Relaxed structures from a DFT study of a Ga dangling bond (backed by three N) near the interface of HfO2 on GaN(0001)

They can include metastable forms and reference structures, such as a clean host or a free molecule. Learned potentials proposed many of the starting structures, and made any amorphous part.

A periodic cell (Ga150H7Hf72N150O146, charge -1), relaxed in HSE06:
525
Lattice="11.037 11.47 0 -11.92 11.47 0 0.3635 -0.1144 23.3649" pbc="T T T"
N -2.526 2.601 0.089
N 2.569 3.975 0.116
N -6.587 6.386 0.125
N 4.892 6.384 0.12
N 1.838 7.024 0.146
N -1.228 7.871 0.101
N -10.484 10.252 0.116
N 0.995 10.252 0.12
N -5.199 11.891 0.089
N 6.28 11.892 0.084
N -2.967 14.069 0.091
N -6.141 14.845 0.085
N 5.337 14.848 0.084
N 2.129 15.445 0.119
N 1.396 18.493 0.145
N -1.669 19.34 0.099
N 0.573 1.589 0.193
N -0.5 4.722 0.158
N -4.48 8.635 0.212
N 6.999 8.634 0.206
N -7.312 9.345 0.22
N 4.166 9.344 0.217
N 0.131 13.058 0.197
N -0.941 16.19 0.157
N -3.469 5.637 0.276
N -2.147 10.925 0.336
N 9.331 10.925 0.33
N -3.91 17.105 0.275
N -8.252 12.448 0.368
N 3.226 12.447 0.369
Ga 4.373 4.568 0.722
Ga 0.555 8.427 0.705
Ga -2.66 9.076 0.728
Ga 3.932 16.04 0.724
Ga 0.113 19.897 0.705
Ga -3.102 20.546 0.725
Ga -0.744 2.909 0.826
Ga 1.263 5.26 0.803
Ga -1.643 6.107 0.83
Ga -5.639 10.076 0.848
Ga 5.84 10.075 0.844
Ga -8.682 10.596 0.769
Ga 2.798 10.595 0.77
Ga -3.434 12.314 0.792
Ga 8.044 12.314 0.789
Ga -1.185 14.379 0.829
Ga -4.372 15.256 0.783
Ga 7.106 15.257 0.782
Ga 0.821 16.73 0.804
Ga -2.085 17.577 0.829
Ga -4.847 6.86 0.949
Ga 3.556 7.608 0.892
Ga -6.528 13.095 0.874
Ga 4.951 13.096 0.871
Ga -9.672 13.67 0.902
Ga 1.806 13.67 0.904
Ga -5.288 18.329 0.947
Ga 3.113 19.078 0.895
Ga -11.814 11.385 0.99
Ga -0.334 11.385 0.994
N 4.444 4.575 2.72
N 0.514 8.392 2.709
N -2.596 9.135 2.728
N 4.002 16.046 2.722
N 0.072 19.862 2.706
N -3.038 20.605 2.722
N -0.8 3.003 2.793
N -3.903 3.816 2.755
N 1.358 5.317 2.765
N -1.701 6.102 2.783
N 3.578 7.621 2.818
N -5.652 9.976 2.801
N 5.827 9.976 2.795
N -8.749 10.667 2.761
N 2.73 10.667 2.761
N -3.451 12.232 2.757
N 8.028 12.233 2.752
N -6.54 13.011 2.805
N 4.938 13.012 2.803
N -9.65 13.728 2.835
N 1.828 13.728 2.838
N -1.242 14.473 2.796
N -4.344 15.285 2.755
N 0.915 16.788 2.765
N -2.142 17.572 2.781
N -5.255 18.326 2.848
N 3.135 19.091 2.821
N -4.814 6.856 2.852
N -0.374 11.414 2.89
N -0.815 22.884 2.885
Ga -2.576 2.535 3.412
Ga 2.697 4.059 3.406
Ga -0.393 4.801 3.414
Ga -3.458 5.588 3.43
Ga 4.889 6.335 3.43
Ga 1.798 7.105 3.401
Ga -1.253 7.895 3.385
Ga -4.348 8.666 3.414
Ga 7.132 8.666 3.413
Ga -7.422 9.418 3.407
Ga 4.059 9.418 3.405
Ga -10.497 10.138 3.427
Ga 0.984 10.138 3.428
Ga -2.169 10.912 3.415
Ga 9.309 10.911 3.414
Ga -5.208 11.744 3.431
Ga 6.272 11.743 3.428
Ga -8.31 12.448 3.41
Ga 3.17 12.449 3.409
Ga -3.018 14.006 3.413
Ga -6.123 14.806 3.396
Ga 5.355 14.806 3.395
Ga 2.255 15.531 3.406
Ga -0.836 16.273 3.416
Ga -3.899 17.059 3.43
Ga 4.446 17.805 3.431
Ga 1.353 18.576 3.403
Ga -1.696 19.365 3.385
Ga 0.505 1.746 3.466
Ga 0.064 13.218 3.468
N -6.114 14.781 5.35
N 5.364 14.782 5.349
N 0.499 1.761 5.402
N 2.707 4.065 5.364
N -0.386 4.818 5.377
N -3.465 5.594 5.38
N 4.911 6.354 5.373
N 1.814 7.112 5.364
N -1.261 7.886 5.355
N -4.346 8.649 5.369
N 7.133 8.649 5.364
N -7.431 9.405 5.364
N 4.048 9.405 5.36
N 0.955 10.159 5.381
N -2.153 10.926 5.369
N 9.325 10.926 5.363
N -5.216 11.71 5.373
N 6.262 11.71 5.366
N -8.316 12.459 5.359
N 3.162 12.46 5.359
N 0.057 13.232 5.406
N -3.02 13.998 5.376
N 8.459 13.998 5.372
N 2.264 15.536 5.365
N -0.829 16.289 5.378
N -3.906 17.063 5.378
N 4.468 17.825 5.376
N 1.37 18.583 5.364
N -1.704 19.357 5.351
N 0.514 21.627 5.378
Ga 2.276 2.268 5.984
Ga -0.818 3.04 6.034
Ga 4.477 4.574 5.993
Ga 1.378 5.332 6.009
Ga -1.698 6.105 6.011
Ga -4.8 6.871 6.007
Ga 6.681 6.873 6.009
Ga 3.584 7.629 6
Ga 0.496 8.382 6.018
Ga -2.586 9.15 6.022
Ga 8.892 9.15 6.032
Ga -5.67 9.921 6.002
Ga 5.812 9.92 6.002
Ga -8.758 10.674 5.999
Ga 2.726 10.674 5.998
Ga -0.382 11.436 5.998
Ga 11.094 11.434 5.999
Ga -3.456 12.21 6.016
Ga 8.023 12.206 6.016
Ga -6.548 12.983 5.971
Ga 4.933 12.982 5.97
Ga 1.836 13.74 5.983
Ga -1.261 14.515 6.036
Ga -4.345 15.278 5.998
Ga 7.134 15.274 5.996
Ga 4.034 16.043 5.992
Ga 0.933 16.804 6.012
Ga -2.141 17.581 6.017
Ga 3.137 19.099 6.001
Ga 0.047 19.852 6.025
N 2.28 2.271 7.927
N 4.488 4.573 7.934
N -5.676 9.913 7.95
N 5.801 9.915 7.942
N -8.761 10.678 7.944
N 2.717 10.678 7.943
N -0.384 11.454 7.95
N 11.097 11.453 7.943
N -6.537 12.966 7.91
N 4.94 12.969 7.908
N 1.837 13.742 7.927
N -4.337 15.269 7.948
N 7.143 15.273 7.945
N 4.045 16.045 7.934
N -0.808 3.048 8.004
N 1.379 5.335 7.975
N -1.703 6.105 7.973
N -4.804 6.877 7.967
N 6.675 6.874 7.96
N 3.578 7.628 7.961
N 0.487 8.385 7.975
N -2.587 9.157 7.979
N 8.89 9.158 7.977
N -3.453 12.195 7.968
N 8.023 12.197 7.96
N -1.251 14.519 8.006
N 0.935 16.807 7.977
N -2.149 17.576 7.973
N 3.134 19.098 7.962
N 0.039 19.856 7.976
Ga 2.728 4.049 8.545
Ga -8.302 12.472 8.538
Ga 3.177 12.473 8.535
Ga -6.114 14.746 8.535
Ga 5.365 14.747 8.531
Ga 2.282 15.523 8.544
Ga 0.53 1.745 8.596
Ga -0.385 4.846 8.636
Ga -3.477 5.597 8.582
Ga 4.911 6.36 8.596
Ga 1.821 7.122 8.605
Ga -1.282 7.884 8.642
Ga -4.354 8.663 8.632
Ga -7.437 9.411 8.594
Ga 4.05 9.412 8.597
Ga 0.943 10.185 8.563
Ga -2.125 10.93 8.636
Ga -5.231 11.688 8.583
Ga 6.251 11.685 8.581
Ga 0.089 13.224 8.593
Ga -3.03 13.978 8.583
Ga 8.449 13.972 8.583
Ga -0.833 16.325 8.642
Ga -3.921 17.071 8.585
Ga 4.461 17.829 8.593
Ga 1.368 18.598 8.612
Ga 0.494 21.653 8.566
Ga 7.131 8.667 8.66
Ga 9.353 10.923 8.663
Ga -1.739 19.362 8.685
N 2.762 4.039 10.481
N -3.501 5.596 10.531
N -7.448 9.419 10.549
N 0.932 10.2 10.498
N -5.221 11.671 10.529
N 6.253 11.675 10.524
N -8.275 12.48 10.462
N 3.196 12.484 10.458
N -6.107 14.722 10.461
N 5.37 14.731 10.456
N 2.318 15.512 10.481
N -3.951 17.055 10.532
N 0.497 21.669 10.499
N 0.576 1.775 10.568
N -0.376 4.859 10.645
N 4.868 6.348 10.56
N 1.794 7.119 10.588
N -1.29 7.885 10.599
N -4.364 8.679 10.585
N 7.075 8.667 10.578
N 4.016 9.422 10.551
N -2.101 10.937 10.6
N 9.393 10.98 10.589
N 0.122 13.233 10.566
N -3.03 13.953 10.555
N 8.444 13.971 10.55
N -0.818 16.318 10.647
N 4.439 17.829 10.559
N 1.361 18.592 10.593
N -1.727 19.336 10.617
Ga 7.104 15.262 11.046
Ga 2.371 2.27 11.123
Ga -0.807 3.025 11.061
Ga 4.524 4.529 11.113
Ga 1.465 5.281 11.128
Ga -4.813 6.896 11.142
Ga 6.665 6.91 11.136
Ga 0.469 8.452 11.118
Ga -8.778 10.719 11.079
Ga 2.705 10.723 11.081
Ga 8.009 12.131 11.144
Ga 4.956 12.96 11.149
Ga 1.925 13.743 11.122
Ga -1.248 14.499 11.069
Ga -4.373 15.259 11.051
Ga 4.081 16.001 11.111
Ga 1.017 16.757 11.125
Ga 0 19.922 11.118
Ga 3.566 7.658 11.182
Ga 11.122 11.449 11.242
Ga -3.479 12.14 11.161
Ga -6.524 12.961 11.162
Ga 3.121 19.129 11.186
Ga -1.776 6.124 11.291
Ga -2.601 9.161 11.334
Ga -5.709 9.941 11.263
Ga 5.785 9.926 11.254
Ga -0.341 11.451 11.251
Ga -2.226 17.611 11.289
Ga 8.851 9.189 11.747
O -0.876 2.804 12.917
O 2.047 5.271 12.945
H -2.626 9.254 12.889
O -8.962 11.03 12.866
O 2.499 11.035 12.866
O -1.325 14.249 12.919
O -4.418 15.136 12.924
O 7.069 15.17 12.918
O -7.127 15.694 12.942
O 4.35 15.699 12.94
O 1.609 16.743 12.945
O 2.51 2.4 13.021
O -5.072 6.893 12.986
O 6.386 6.884 12.987
O 0.633 8.632 12.993
O -6.545 12.739 12.965
O 4.915 12.758 12.951
O 2.052 13.873 13.018
O 0.221 20.107 12.994
O 0.358 0.096 13.12
O -2.206 6.259 13.066
O 3.383 7.859 13.073
O -5.829 9.92 13.125
O 5.616 9.925 13.13
O -0.108 11.552 13.124
O -3.609 12.076 13.085
O 7.839 12.132 13.07
O -2.674 17.635 13.072
O 2.96 19.333 13.076
Hf 1.533 7.049 13.891
Hf -3.109 13.939 13.892
Hf 8.376 13.956 13.884
Hf 1.1 18.524 13.89
Hf 0.699 1.936 13.974
Hf 0.254 13.4 13.981
Hf -5.053 5.098 14.086
Hf -5.49 16.568 14.078
Hf -6.336 8.036 14.181
Hf 5.131 8.032 14.176
Hf -7.999 12.298 14.167
Hf 3.489 12.292 14.165
Hf 3.335 4.344 14.329
Hf -10.251 10.211 14.323
Hf 1.234 10.206 14.335
Hf 2.889 15.812 14.323
Hf 6.9 11.049 14.546
O 4.695 6.025 14.62
Hf -4.602 11.088 14.608
O 4.255 17.503 14.613
O -0.041 5.995 14.694
O -0.478 17.472 14.692
O -2.486 4.114 15.038
Hf -2.051 6.196 15.002
O -4.668 9.015 14.986
O 6.79 8.998 14.992
Hf -2.492 17.655 14.999
O 1.442 12.281 15.148
O -2.927 15.557 15.053
O 1.483 3.419 15.198
O -8.401 10.46 15.171
O 3.09 10.46 15.17
O -10.033 12.294 15.152
O 1.037 14.884 15.201
O -1.011 1.835 15.35
O 2.409 5.916 15.425
O -1.458 13.303 15.364
O 3.539 13.996 15.445
O 1.974 17.383 15.425
O 1.447 8.289 15.476
O 5.163 11.843 15.529
O -6.353 11.851 15.55
O -4.183 13.172 15.492
O 7.333 13.214 15.517
O -7.939 14.005 15.454
O 1.007 19.756 15.48
O -4.05 6.296 15.558
O -4.485 17.755 15.559
O -0.149 10.171 15.799
O -5.89 15.559 15.778
O 5.586 15.559 15.779
O -0.589 21.645 15.794
O -2.942 10.741 15.873
O 8.531 10.732 15.86
O -7.192 8.38 16.109
O 4.278 8.38 16.115
O -1.794 7.951 16.225
O -2.229 19.417 16.227
Hf 0.691 4.952 16.328
Hf 0.255 16.428 16.328
Hf -3.642 8.874 16.663
Hf 7.838 8.872 16.657
Hf -1.203 11.655 16.676
Hf 10.267 11.655 16.665
Hf -5.903 13.694 16.691
Hf 5.596 13.686 16.684
Hf -2.117 3.137 16.877
O -1.511 5.272 16.857
Hf -7.293 10.385 16.859
Hf 4.211 10.39 16.852
Hf -2.54 14.614 16.895
O -1.942 16.74 16.856
Hf 2.979 7.123 17.004
Hf -9.394 13.682 17.031
Hf 2.095 13.684 17.03
Hf 2.542 18.594 17.003
Hf -0.003 8.588 17.167
O 6.233 10.141 17.171
O -5.253 10.159 17.154
Hf -0.444 20.06 17.152
O 4.655 5.862 17.319
O 4.213 17.331 17.317
O 2.427 4.345 17.36
Hf -4.798 5.46 17.413
O 1.991 15.813 17.357
Hf -5.237 16.925 17.409
O 0.84 1.218 17.543
O 0.724 6.597 17.504
O 0.408 12.693 17.546
O 0.291 18.072 17.506
O -0.117 3.617 17.614
O -4.372 14.913 17.572
O 7.102 14.925 17.581
O -0.547 15.098 17.63
O -8.373 11.987 17.712
O 3.114 11.987 17.701
O -4.557 7.5 17.892
O 6.931 7.491 17.89
O 2.049 8.886 17.871
O 1.628 20.366 17.862
O -2.107 12.915 18.036
O 9.361 12.913 18.026
O -7.497 14.292 18.103
O 3.99 14.293 18.098
O -0.847 10.2 18.188
O -1.288 21.668 18.179
O -5.803 12.39 18.35
O 5.676 12.383 18.341
O -3.28 9.579 18.675
O 8.204 9.571 18.676
Hf 3.828 4.727 18.798
O -3.075 5.79 18.834
Hf 3.387 16.194 18.799
O -3.509 17.25 18.832
Hf -1.11 5.615 18.857
O -7.063 9.852 18.859
O 4.409 9.858 18.856
Hf -1.544 17.081 18.862
O 3.065 6.711 19.076
O -1.05 7.642 19.123
O 2.628 18.182 19.075
O -1.499 19.106 19.128
Hf 0.047 2.264 19.19
Hf -5.102 10.567 19.172
Hf 6.38 10.559 19.177
Hf -0.382 13.735 19.196
O -6.051 16.307 19.242
O 5.425 16.314 19.245
O 2.12 2.746 19.333
O 1.697 14.213 19.334
Hf -7.576 12.618 19.611
Hf 3.905 12.62 19.604
O -1.4 3.724 19.656
Hf -3.57 7.59 19.713
Hf -8.626 8.916 19.718
Hf 2.851 8.917 19.718
O -1.841 15.186 19.658
Hf -4.002 19.054 19.707
Hf 9.653 10.473 19.946
Hf -1.829 10.478 19.951
O -0.071 0.56 20.302
O -0.511 12.032 20.307
O -5.043 8.91 20.437
O 6.438 8.902 20.431
O -9.144 10.693 20.373
O 2.328 10.692 20.372
O -3.556 11.637 20.436
O 7.925 11.634 20.433
O -6.198 11.532 20.743
O 5.281 11.534 20.739
O -6.364 13.972 20.695
O 5.117 13.973 20.69
O 1.358 5.115 20.791
O 0.923 16.582 20.781
O 1.352 7.887 20.856
O 0.911 19.354 20.851
O 3.907 4.7 20.952
O -2.439 8.741 20.995
O 3.468 16.17 20.956
O -2.879 20.21 20.998
O -1.415 5.899 21.078
O -7.477 7.921 21.134
O 4.002 7.921 21.132
Hf -5.757 15.876 21.148
Hf 5.722 15.876 21.15
O -1.85 17.363 21.079
O -4.592 6.459 21.183
O -5.029 17.925 21.18
O -0.759 21.333 21.245
O 0.194 2.839 21.298
Hf -0.639 7.828 21.297
O -0.323 9.866 21.253
O -8.963 12.944 21.323
O 2.517 12.94 21.326
O -0.238 14.311 21.299
O -3.983 14.878 21.283
O 7.495 14.88 21.282
Hf -1.081 19.296 21.298
Hf 2.136 3.337 21.435
Hf 2.642 6.435 21.438
Hf 1.706 14.806 21.438
Hf 2.2 17.904 21.436
Hf -4.82 12.809 21.501
Hf 6.661 12.808 21.497
Hf -10.479 11.411 21.615
Hf 1 11.41 21.619
Hf -1.476 3.925 21.683
Hf -1.916 15.39 21.685
Hf -5.698 8.021 22.069
Hf 5.783 8.016 22.065
H -3.649 17.225 22.649
H -3.207 5.758 22.652
H -1.675 10.808 22.692
H 9.8 10.808 22.686
H -7.944 12.439 22.716
H 3.533 12.438 22.717
